Relaxed point defects in Bi3Te2Se (P-3m1)

Each is one defect in a periodic cell, named by the atoms that it adds and removes. Nearby atoms may have rearranged, and its site needn't be the most stable one. Unless it was free, the lattice is the bulk crystal's, which may come from another functional.

One Se vacancy (Bi42Se13Te28), relaxed in r2SCAN+rVV10:
83
Lattice="-8.6914 -7.527 0 -2.1729 11.2905 0 -13.0372 -7.527 -24.4635" pbc="T T T"
Te -19.563 -8.78 -22.958
Te -15.213 -8.778 -22.952
Te -21.728 -5.019 -22.951
Te -17.384 -5.018 -22.95
Te -13.035 -5.026 -22.962
Te -19.552 -1.251 -22.96
Te -15.212 -1.255 -22.951
Bi -19.555 -11.292 -21.228
Bi -17.387 -7.527 -21.222
Bi -13.039 -7.527 -21.222
Bi -19.556 -3.762 -21.221
Bi -15.208 -3.766 -21.223
Bi -17.383 0 -21.221
Bi -13.038 0 -21.221
Se -17.388 -10.04 -19.389
Se -19.559 -6.27 -19.387
Se -15.211 -6.272 -19.388
Se -10.863 -6.27 -19.388
Se -17.378 -2.508 -19.389
Se -13.034 -2.513 -19.388
Se -15.212 1.254 -19.384
Bi -15.212 -8.781 -17.576
Bi -17.382 -5.018 -17.576
Bi -13.037 -5.018 -17.577
Bi -19.555 -1.256 -17.577
Bi -15.209 -1.253 -17.576
Bi -10.866 -1.256 -17.578
Bi -13.039 2.51 -17.575
Te -17.386 -7.528 -15.829
Te -13.042 -7.527 -15.824
Te -15.208 -3.763 -15.826
Te -10.863 -3.766 -15.826
Te -17.381 0 -15.827
Te -13.034 0.001 -15.827
Te -10.864 3.762 -15.826
Bi -15.226 -6.265 -13.06
Bi -10.862 -6.289 -13.061
Bi -17.385 -2.508 -13.057
Bi -13.021 -2.497 -13.056
Bi -8.691 -2.505 -13.057
Bi -15.209 1.253 -13.056
Bi -10.867 1.255 -13.018
Bi -13.036 -5.019 -11.391
Bi -8.698 -5.017 -11.375
Bi -15.206 -1.26 -11.373
Bi -6.516 -1.249 -11.374
Bi -10.85 -1.26 -11.342
Bi -13.05 2.505 -11.343
Bi -8.691 2.524 -11.345
Te -13.04 -7.5 -8.609
Te -10.889 -3.776 -8.612
Te -6.52 -3.762 -8.645
Te -13.041 -0.035 -8.596
Te -8.659 0.017 -8.59
Te -6.496 3.75 -8.612
Te -10.894 3.784 -8.599
Bi -8.684 -2.5 -6.888
Bi -4.343 -2.521 -6.887
Bi -10.864 1.256 -6.889
Bi -8.703 5.021 -6.889
Bi -10.948 -6.226 -6.833
Bi -13.038 -2.599 -6.837
Bi -6.436 1.301 -6.829
Se -8.678 -5.028 -5.09
Se -6.534 -1.262 -5.089
Se -10.859 -1.244 -5.084
Se -13.034 2.501 -5.081
Se -8.702 2.512 -5.083
Se -6.516 6.29 -5.091
Bi -10.905 -3.783 -3.308
Bi -6.519 -3.765 -3.295
Bi -8.701 0.006 -3.274
Bi -4.345 0.046 -3.305
Bi -6.474 3.736 -3.31
Bi -10.863 3.755 -3.27
Bi -4.337 7.535 -3.273
Te -8.726 -2.537 -1.584
Te -4.352 -2.464 -1.578
Te -6.503 1.265 -1.554
Te -2.188 1.265 -1.553
Te -8.647 5.002 -1.577
Te -4.344 5 -1.556
Te -10.863 1.255 -1.521
